Relaxed crystal structures

Pd8AuZn2 (C2/m), relaxed in r2SCAN:
{"group": "C2/m", "cell": {"a": 13.821, "b": 3.958, "c": 6.288, "beta": 108.24}, "sites": [["Pd", "4i", 0.1, 0, 0.4655], ["Pd", "4i", 0.1822, 0, 0.9177], ["Pd", "4i", 0.3536, 0, 0.7939], ["Pd", "4i", 0.4531, 0, 0.2737], ["Au", "2a", 0, 0, 0], ["Zn", "4i", 0.2756, 0, 0.3527]]}

IrPd8Au3Sb12 (P-31m), relaxed in r2SCAN:
{"group": "P-31m", "cell": {"a": 7.246, "c": 11.237}, "sites": [["Ir", "1a", 0, 0, 0], ["Au", "2c", "1/3", "2/3", 0], ["Au", "1b", 0, 0, 0.5], ["Pd", "2d", "1/3", "2/3", 0.5], ["Pd", "2e", 0, 0, 0.2571], ["Pd", "4h", "1/3", "2/3", 0.247], ["Sb", "6k", 0.3182, 0, 0.1282], ["Sb", "6k", 0.6556, 0, 0.3725]]}

IrPd6Au2Zn9 (Cmmm), relaxed in r2SCAN:
{"group": "Cmmm", "cell": {"a": 12.327, "b": 12.302, "c": 3.381}, "sites": [["Ir", "2a", 0, 0, 0], ["Au", "4g", 0.3315, 0, 0], ["Pd", "4i", 0, 0.3329, 0], ["Pd", "8p", 0.168, 0.1657, 0], ["Zn", "2c", 0.5, 0, 0.5], ["Zn", "4h", 0.1589, 0, 0.5], ["Zn", "4j", 0, 0.1639, 0.5], ["Zn", "8q", 0.334, 0.1727, 0.5]]}

Pd6PtAu2Hg9 (Cmmm), relaxed in r2SCAN:
{"group": "Cmmm", "cell": {"a": 12.854, "b": 4.287, "c": 11.718}, "sites": [["Pt", "2a", 0, 0, 0], ["Au", "4g", 0.3352, 0, 0], ["Pd", "4k", 0, 0, 0.3382], ["Pd", "8o", 0.3328, 0, 0.3381], ["Hg", "4l", 0, 0.5, 0.1756], ["Hg", "8o", 0.1652, 0, 0.1767], ["Hg", "2c", 0.5, 0, 0.5], ["Hg", "4h", 0.1664, 0, 0.5]]}

Pd6PtAu2Hg9 (Cmmm), relaxed in r2SCAN:
{"group": "Cmmm", "cell": {"a": 12.795, "b": 12.795, "c": 3.946}, "sites": [["Pt", "2a", 0, 0, 0], ["Au", "4g", 0.3314, 0, 0], ["Pd", "4i", 0, 0.3355, 0], ["Pd", "8p", 0.1676, 0.1634, 0], ["Hg", "2c", 0.5, 0, 0.5], ["Hg", "4h", 0.1627, 0, 0.5], ["Hg", "4j", 0, 0.1676, 0.5], ["Hg", "8q", 0.334, 0.1719, 0.5]]}

Pd6PtAu2Cd9 (Cmmm), relaxed in r2SCAN:
{"group": "Cmmm", "cell": {"a": 12.904, "b": 4.302, "c": 11.236}, "sites": [["Pt", "2a", 0, 0, 0], ["Au", "4g", 0.3347, 0, 0], ["Pd", "4k", 0, 0, 0.3378], ["Pd", "8o", 0.3328, 0, 0.3375], ["Cd", "4l", 0, 0.5, 0.1741], ["Cd", "8o", 0.1649, 0, 0.1751], ["Cd", "2c", 0.5, 0, 0.5], ["Cd", "4h", 0.1664, 0, 0.5]]}

IrPd8Au3Sn12 (P2/m), relaxed in r2SCAN:
{"group": "P2/m", "cell": {"a": 5.533, "b": 12.407, "c": 7.218, "beta": 90.18}, "sites": [["Ir", "1a", 0, 0, 0], ["Pd", "1f", 0, 0.5, 0.5], ["Pd", "1h", 0.5, 0.5, 0.5], ["Pd", "2i", 0, 0.3416, 0], ["Pd", "2j", 0.5, 0.3312, 0], ["Pd", "2l", 0.5, 0.1642, 0.5], ["Au", "1d", 0.5, 0, 0], ["Au", "2k", 0, 0.1747, 0.5], ["Sn", "2m", 0.2411, 0, 0.3305], ["Sn", "2n", 0.2574, 0.5, 0.8292], ["Sn", "4o", 0.2367, 0.17, 0.8407], ["Sn", "4o", 0.2601, 0.3388, 0.327]]}

Pd6Sn5Sb (Pmn21), relaxed in r2SCAN:
{"group": "Pmn2_1", "cell": {"a": 11.957, "b": 6.032, "c": 6.551}, "sites": [["Pd", "2a", 0, 0.2403, 0], ["Pd", "2a", 0, 0.743, 0.1013], ["Pd", "4b", 0.1655, 0.7578, 0.5017], ["Pd", "4b", 0.1658, 0.259, 0.6059], ["Sn", "2a", 0, 0.0544, 0.3905], ["Sn", "4b", 0.1667, 0.4458, 0.2117], ["Sn", "4b", 0.1691, 0.9484, 0.8962], ["Sb", "2a", 0, 0.5529, 0.7152]]}

OsPd8Au3Sn12 (P2/m), relaxed in r2SCAN:
{"group": "P2/m", "cell": {"a": 5.57, "b": 12.366, "c": 7.199, "beta": 90.17}, "sites": [["Os", "1a", 0, 0, 0], ["Pd", "1f", 0, 0.5, 0.5], ["Pd", "1h", 0.5, 0.5, 0.5], ["Pd", "2i", 0, 0.3422, 0], ["Pd", "2j", 0.5, 0.3303, 0], ["Pd", "2l", 0.5, 0.1636, 0.5], ["Au", "1d", 0.5, 0, 0], ["Au", "2k", 0, 0.1751, 0.5], ["Sn", "2m", 0.2387, 0, 0.3285], ["Sn", "2n", 0.2583, 0.5, 0.8291], ["Sn", "4o", 0.235, 0.1689, 0.8421], ["Sn", "4o", 0.2609, 0.3387, 0.327]]}

OsPd11Au4Sn16 (P-3m1), relaxed in r2SCAN:
{"group": "P-3m1", "cell": {"a": 8.286, "c": 11.111}, "sites": [["Os", "1a", 0, 0, 0], ["Au", "3e", 0.5, 0, 0], ["Au", "1b", 0, 0, 0.5], ["Pd", "3f", 0.5, 0, 0.5], ["Pd", "2c", 0, 0, 0.2575], ["Pd", "6i", 0.495, 0.505, 0.2489], ["Sn", "6i", 0.159, 0.841, 0.1274], ["Sn", "2d", "1/3", "2/3", 0.8631], ["Sn", "6i", 0.8275, 0.1725, 0.3719], ["Sn", "2d", "1/3", "2/3", 0.3797]]}

OsPd11Au4Sn16 (C2/m), relaxed in r2SCAN:
{"group": "C2/m", "cell": {"a": 14.366, "b": 8.298, "c": 11.089, "beta": 89.86}, "sites": [["Os", "2a", 0, 0, 0], ["Au", "4e", 0.25, 0.25, 0], ["Au", "4i", 0.0028, 0, 0.2553], ["Pd", "2b", 0, 0.5, 0], ["Pd", "2c", 0, 0, 0.5], ["Pd", "2d", 0, 0.5, 0.5], ["Pd", "4f", 0.25, 0.25, 0.5], ["Pd", "4i", 0.504, 0, 0.2514], ["Pd", "8j", 0.2485, 0.2533, 0.249], ["Sn", "8j", 0.0793, 0.2508, 0.1204], ["Sn", "4i", 0.8376, 0, 0.1252], ["Sn", "4i", 0.6623, 0, 0.8653], ["Sn", "8j", 0.9142, 0.2573, 0.378], ["Sn", "4i", 0.1729, 0, 0.3778], ["Sn", "4i", 0.6676, 0, 0.3768]]}

IrPd11Au4Sn10Sb6 (P-3m1), relaxed in LDA:
{"group": "P-3m1", "cell": {"a": 8.17, "c": 11.038}, "sites": [["Ir", "1a", 0, 0, 0], ["Au", "3e", 0.5, 0, 0], ["Au", "1b", 0, 0, 0.5], ["Pd", "3f", 0.5, 0, 0.5], ["Pd", "2c", 0, 0, 0.2587], ["Pd", "6i", 0.4969, 0.5031, 0.2498], ["Sb", "6i", 0.16, 0.84, 0.1303], ["Sn", "2d", "1/3", "2/3", 0.8632], ["Sn", "6i", 0.8276, 0.1724, 0.3738], ["Sn", "2d", "1/3", "2/3", 0.3808]]}

IrPd11Au4Sn13Sb3 (P3m1), relaxed in LDA:
{"group": "P3m1", "cell": {"a": 8.165, "c": 10.996}, "sites": [["Ir", "1a", 0, 0, 0.0025], ["Au", "3d", 0.498, 0.502, 0.9987], ["Au", "1a", 0, 0, 0.5011], ["Pd", "3d", 0.4982, 0.5018, 0.5], ["Pd", "1a", 0, 0, 0.2591], ["Pd", "1a", 0, 0, 0.7438], ["Pd", "3d", 0.4987, 0.5013, 0.2494], ["Pd", "3d", 0.506, 0.494, 0.7498], ["Sb", "3d", 0.1603, 0.8397, 0.131], ["Sn", "3d", 0.8398, 0.1602, 0.8716], ["Sn", "1b", "1/3", "2/3", 0.8591], ["Sn", "1c", "2/3", "1/3", 0.1323], ["Sn", "3d", 0.8272, 0.1728, 0.3748], ["Sn", "3d", 0.1721, 0.8279, 0.6284], ["Sn", "1b", "1/3", "2/3", 0.377], ["Sn", "1c", "2/3", "1/3", 0.618]]}

IrPd11Au4Sn12Sb4 (Cm), relaxed in r2SCAN:
{"group": "Cm", "cell": {"a": 14.261, "b": 8.269, "c": 11.282, "beta": 89.92}, "sites": [["Ir", "2a", 0.003, 0, 0.0003], ["Au", "4b", 0.2492, 0.253, 0.9987], ["Au", "2a", 0.5017, 0, 0.9982], ["Au", "2a", 0.0002, 0, 0.501], ["Pd", "4b", 0.2489, 0.2522, 0.5002], ["Pd", "2a", 0.5019, 0, 0.4998], ["Pd", "2a", -0.0004, 0, 0.2601], ["Pd", "2a", 0.0001, 0, 0.742], ["Pd", "4b", 0.2498, 0.2535, 0.2491], ["Pd", "2a", 0.5019, 0, 0.2495], ["Pd", "4b", 0.2528, 0.2416, 0.7499], ["Pd", "2a", 0.4928, 0, 0.7501], ["Sb", "4b", 0.0794, 0.24, 0.1311], ["Sb", "2a", 0.8414, 0, 0.1259], ["Sb", "2a", 0.16, 0, 0.8712], ["Sn", "4b", 0.9207, 0.2386, 0.8724], ["Sn", "2a", 0.6664, 0, 0.8588], ["Sn", "2a", 0.6674, 0, 0.3781], ["Sn", "2a", 0.3335, 0, 0.1332], ["Sn", "2a", 0.3333, 0, 0.6161], ["Sn", "4b", 0.9138, 0.2592, 0.3741], ["Sn", "2a", 0.1735, 0, 0.373], ["Sn", "4b", 0.0855, 0.2596, 0.6278], ["Sn", "2a", 0.8273, 0, 0.6293]]}
